Relaxed structures: R-3m B6As(10-11) on F-43m BN(110)

2 cells of B6As(10-11) on 6 of BN(110), with [1-210] along [1-1-1]; the film is strained by +2.0% and +2.0% in the plane and −0.8% along its normal. The learned potential PET-MAD placed the film on the substrate, for up to three pairs of terminations. DFT then relaxed up to 6 Å on each side of the interface, with the rest of the substrate held and the rest of the film rigid, and the same atoms of each slab alone.

The interface (16 As, 162 B and 66 N atoms), relaxed in r2SCAN+rVV10:
244
Lattice="5.1061 3.6106 0 -5.1061 7.2211 0 0 0 46.08" pbc="T T F"
N -1.277 2.765 6.819
N 1.276 2.765 6.819
N 3.829 2.765 6.819
N -3.83 6.375 6.819
N -1.277 6.375 6.819
N 1.276 6.375 6.819
B 0 3.421 7.038
B 2.553 3.421 7.038
B -2.554 7.031 7.038
B -0.001 7.031 7.038
B 2.553 7.031 7.038
B -0.001 10.642 7.038
B 1.276 1.801 8.042
B -1.277 5.412 8.042
B 1.276 5.412 8.042
B 3.829 5.412 8.042
B -1.277 9.022 8.042
B 1.276 9.022 8.042
N 0 0.923 8.059
N -2.553 4.534 8.059
N 0 4.534 8.059
N 2.553 4.534 8.059
N -2.553 8.144 8.059
N 0 8.144 8.059
N -1.277 2.706 9.367
N 1.276 2.706 9.367
B 0 3.607 9.383
B 2.553 3.607 9.383
N -3.83 6.317 9.367
N -1.277 6.317 9.367
N 1.276 6.317 9.367
B -2.553 7.217 9.383
B 0 7.217 9.383
B 2.553 7.217 9.383
N -1.277 9.928 9.367
B 0 10.828 9.383
N 0 0.903 10.635
B -1.277 1.805 10.635
B 1.276 1.805 10.635
N -2.553 4.513 10.635
N 0 4.513 10.635
N 2.553 4.513 10.635
B -3.83 5.416 10.635
B -1.277 5.416 10.635
B 1.276 5.416 10.635
N -2.553 8.124 10.635
N 0 8.124 10.635
B -1.276 9.026 10.635
B 0 0 11.911
N -1.276 2.708 11.911
N 1.276 2.708 11.911
N 3.83 2.708 11.911
B -2.553 3.611 11.911
B 0 3.611 11.911
B 2.553 3.611 11.911
N -3.83 6.318 11.911
N -1.277 6.318 11.911
N 1.277 6.318 11.911
B -2.553 7.221 11.911
B 0 7.221 11.911
N 0 0.903 13.188
B -1.277 1.805 13.188
B 1.276 1.805 13.188
N -2.553 4.513 13.188
N 0 4.513 13.188
N 2.553 4.513 13.188
B -3.83 5.416 13.188
B -1.277 5.416 13.188
B 1.276 5.416 13.188
N -2.553 8.124 13.188
N 0 8.124 13.188
B -1.276 9.026 13.188
B 0 0 14.465
N -1.276 2.708 14.465
N 1.276 2.708 14.465
N 3.83 2.708 14.465
B -2.553 3.611 14.465
B 0 3.611 14.465
B 2.553 3.611 14.465
N -3.83 6.318 14.465
N -1.277 6.318 14.465
N 1.277 6.318 14.465
B -2.553 7.221 14.465
B 0 7.221 14.465
N 0 0.903 15.741
B -1.277 1.805 15.741
B 1.276 1.805 15.741
N -2.553 4.513 15.741
N 0 4.513 15.741
N 2.553 4.513 15.741
B -3.83 5.416 15.741
B -1.277 5.416 15.741
B 1.276 5.416 15.741
N -2.553 8.124 15.741
N 0 8.124 15.741
B -1.276 9.026 15.741
N -1.273 2.704 16.989
N 1.276 2.713 17.043
B -0.003 3.617 17.014
B 2.556 3.598 17.007
N -3.832 6.312 16.999
N -1.285 6.332 17.017
N 1.279 6.317 17.028
B -2.568 7.227 17.042
B 0 7.22 17.035
B 2.557 7.212 16.986
N -1.273 9.914 17.014
B 0.008 10.813 16.983
N 0.014 0.932 18.302
B -1.271 1.8 18.29
B 1.277 1.812 18.347
N -2.546 4.53 18.296
N -0.01 4.546 18.279
N 2.543 4.516 18.273
B 1.277 5.389 18.314
B -1.275 5.458 18.289
N 0.003 8.102 18.319
B -1.287 8.943 18.314
B 1.27 9.015 18.322
N -2.571 8.134 18.356
B 2.598 7.027 19.281
B 0.053 10.633 19.263
N 3.839 2.756 19.444
N -1.287 2.717 19.468
B -0.125 3.633 19.522
B 2.553 3.594 19.453
N -3.86 6.319 19.504
N -1.272 6.338 19.587
N 1.36 6.304 19.602
N 1.204 2.834 19.709
B -2.641 7.178 19.734
B 0.059 7.262 19.668
As -1.047 5.013 20.939
B 1.077 2.235 21.172
As 3.654 3.605 21.159
B 1.62 6.279 21.247
B 0.518 7.724 21.322
B -3.037 7.939 21.327
B 0.306 0.772 21.799
B -2.778 4.19 21.779
B 2.562 2.256 22.045
B 0.114 6.149 22.044
B -0.322 2.278 22.593
B 1.257 3.344 22.7
B 2.964 6.284 22.652
B 1.154 8.795 22.699
B 1.443 5.161 22.765
B -3.69 6.961 22.78
B -0.41 7.638 22.843
B -2.129 8.017 22.92
B -2.661 4.174 23.537
B 0.151 0.77 23.559
B 2.425 2.34 23.711
B 0.204 6.141 23.708
B 0.723 2.337 24.068
B 0.792 7.742 24.123
B 1.851 6.265 24.293
B -3.338 8.054 24.334
As 3.89 3.33 24.67
As -1.235 5.121 24.662
As 0.031 3.336 25.658
As 0.065 8.753 25.678
B 2.118 5.823 25.997
B -2.988 7.628 25.997
B 3.165 4.347 26.239
B -1.941 6.153 26.239
B -1.344 2.301 26.701
B 1.478 4.321 26.699
B -3.628 6.127 26.699
B -1.344 7.717 26.701
B 0.931 5.825 27.496
B 2.51 6.935 27.493
B -4.176 7.63 27.496
B -2.596 8.741 27.493
B 2.698 3.328 27.636
B 4.279 4.436 27.636
B -2.408 5.133 27.636
B -0.827 6.242 27.636
B -1.373 2.334 28.432
B 1.449 4.354 28.43
B -3.657 6.159 28.43
B -1.373 7.75 28.432
B 2.046 5.914 28.893
B -3.06 7.719 28.893
B 3.093 4.439 29.134
B -2.013 6.244 29.134
As 0.054 3.322 29.472
As 0.054 8.738 29.472
As 1.329 1.522 30.467
As 1.329 6.938 30.467
B 3.396 4.016 30.806
B -1.71 5.821 30.806
B -0.663 4.345 31.048
B -0.663 9.761 31.048
B -0.066 0.494 31.51
B 2.756 2.514 31.507
B -2.35 4.319 31.507
B -0.066 5.91 31.51
B 2.209 4.017 32.304
B 3.788 5.128 32.301
B -2.897 5.823 32.304
B -1.318 6.933 32.301
B -1.13 3.326 32.444
B 0.451 4.434 32.444
B -1.13 8.742 32.444
B 0.451 9.85 32.444
B -0.095 0.527 33.241
B 2.727 2.546 33.239
B -2.379 4.351 33.239
B -0.095 5.943 33.241
B 3.324 4.107 33.702
B -1.782 5.912 33.702
B -0.735 4.436 33.942
B -0.735 9.852 33.942
As 1.332 1.514 34.28
As 1.332 6.93 34.28
As 2.606 5.135 35.253
As -2.5 6.94 35.253
B -0.422 3.997 35.637
B -0.422 9.412 35.637
B 0.61 2.537 35.853
B 0.61 7.952 35.853
B -1.082 2.478 36.313
B 1.232 4.116 36.31
B -3.874 5.921 36.31
B -1.082 7.894 36.313
B -1.616 3.991 37.134
B -0.019 5.12 37.132
B -1.616 9.407 37.134
B -0.019 10.536 37.132
B 0.114 1.458 37.212
B 1.793 2.646 37.209
B 0.114 6.874 37.212
B 1.793 8.062 37.209
B -1.152 2.458 38.074
B 1.274 4.175 38.071
B -3.832 5.981 38.071
B -1.152 7.874 38.074
B -0.41 3.982 38.415
B -0.41 9.398 38.415
B 0.548 2.631 38.467
B 0.548 8.047 38.467
As 2.565 5.189 39.321
As -2.541 6.995 39.321

The strained slab of R-3m B6As(10-11) alone (16 As and 96 B atoms), relaxed in r2SCAN+rVV10:
112
Lattice="5.1061 3.6106 0 -5.1061 7.2211 0 0 0 32" pbc="T T F"
As 3.294 4.176 6.641
As -0.666 4.362 6.632
B 1.074 7.316 7.444
B 1.557 1.216 7.464
B 0.515 2.69 7.514
B 2.11 5.85 7.545
B -0.084 0.962 7.809
B 2.343 2.679 7.808
B -2.378 3.945 7.819
B 0.296 5.837 7.82
B -0.36 7.571 8.492
B 1.312 8.753 8.491
B -3.751 7.029 8.568
B -2.154 8.158 8.568
B -0.417 2.269 8.971
B 1.223 3.429 8.97
B 1.444 5.148 9.04
B 2.994 6.244 9.04
B 0.163 0.728 9.588
B 2.483 2.369 9.587
B -2.649 4.214 9.579
B 0.133 6.181 9.579
B 0.731 7.802 9.967
B 0.828 2.249 10.196
B -3.267 8.041 10.241
B 1.752 6.357 10.355
As 3.896 3.323 10.656
As -1.233 5.161 10.651
As 0.049 8.767 11.611
As 0.057 3.34 11.678
B 2.12 5.838 11.979
B -2.986 7.643 11.979
B 3.166 4.362 12.222
B -1.94 6.167 12.222
B -1.343 2.316 12.684
B 1.479 4.336 12.681
B -3.627 6.141 12.681
B -1.343 7.732 12.684
B 0.932 5.84 13.478
B 2.511 6.95 13.476
B -4.174 7.645 13.478
B -2.595 8.755 13.476
B 2.7 3.343 13.618
B 4.28 4.451 13.618
B -2.406 5.148 13.618
B -0.826 6.257 13.618
B -1.371 2.349 14.415
B 1.451 4.368 14.413
B -3.656 6.174 14.413
B -1.371 7.765 14.415
B 2.048 5.929 14.876
B -3.058 7.734 14.876
B 3.094 4.454 15.116
B -2.012 6.259 15.116
As 0.055 3.336 15.454
As 0.055 8.752 15.454
As 1.33 1.537 16.45
As 1.33 6.953 16.45
B 3.398 4.03 16.788
B -1.708 5.836 16.788
B -0.662 4.36 17.03
B -0.662 9.776 17.03
B -0.065 0.509 17.492
B 2.757 2.529 17.49
B -2.349 4.334 17.49
B -0.065 5.925 17.492
B 2.21 4.032 18.287
B 3.789 5.143 18.284
B -2.896 5.837 18.287
B -1.317 6.948 18.284
B -1.129 3.341 18.426
B 0.452 4.449 18.427
B -1.129 8.757 18.426
B 0.452 9.865 18.427
B -0.093 0.542 19.223
B 2.728 2.561 19.221
B -2.378 4.366 19.221
B -0.093 5.958 19.223
B 3.326 4.122 19.684
B -1.78 5.927 19.684
B -0.734 4.451 19.925
B -0.734 9.867 19.925
As 1.333 1.529 20.263
As 1.333 6.945 20.263
As 2.607 5.15 21.235
As -2.499 6.955 21.235
B -0.421 4.011 21.62
B -0.421 9.427 21.62
B 0.611 2.551 21.835
B 0.611 7.967 21.835
B -1.081 2.493 22.296
B 1.233 4.13 22.292
B -3.873 5.936 22.292
B -1.081 7.909 22.296
B -1.615 4.006 23.117
B -0.018 5.135 23.114
B -1.615 9.422 23.117
B -0.018 10.551 23.114
B 0.116 1.473 23.194
B 1.794 2.661 23.191
B 0.116 6.889 23.194
B 1.794 8.077 23.191
B -1.151 2.473 24.056
B 1.275 4.19 24.054
B -3.831 5.995 24.054
B -1.151 7.889 24.056
B 0.55 2.646 24.449
B -0.409 3.997 24.397
B 0.55 8.062 24.449
B -0.409 9.413 24.397
As 2.566 5.204 25.303
As -2.54 7.009 25.303
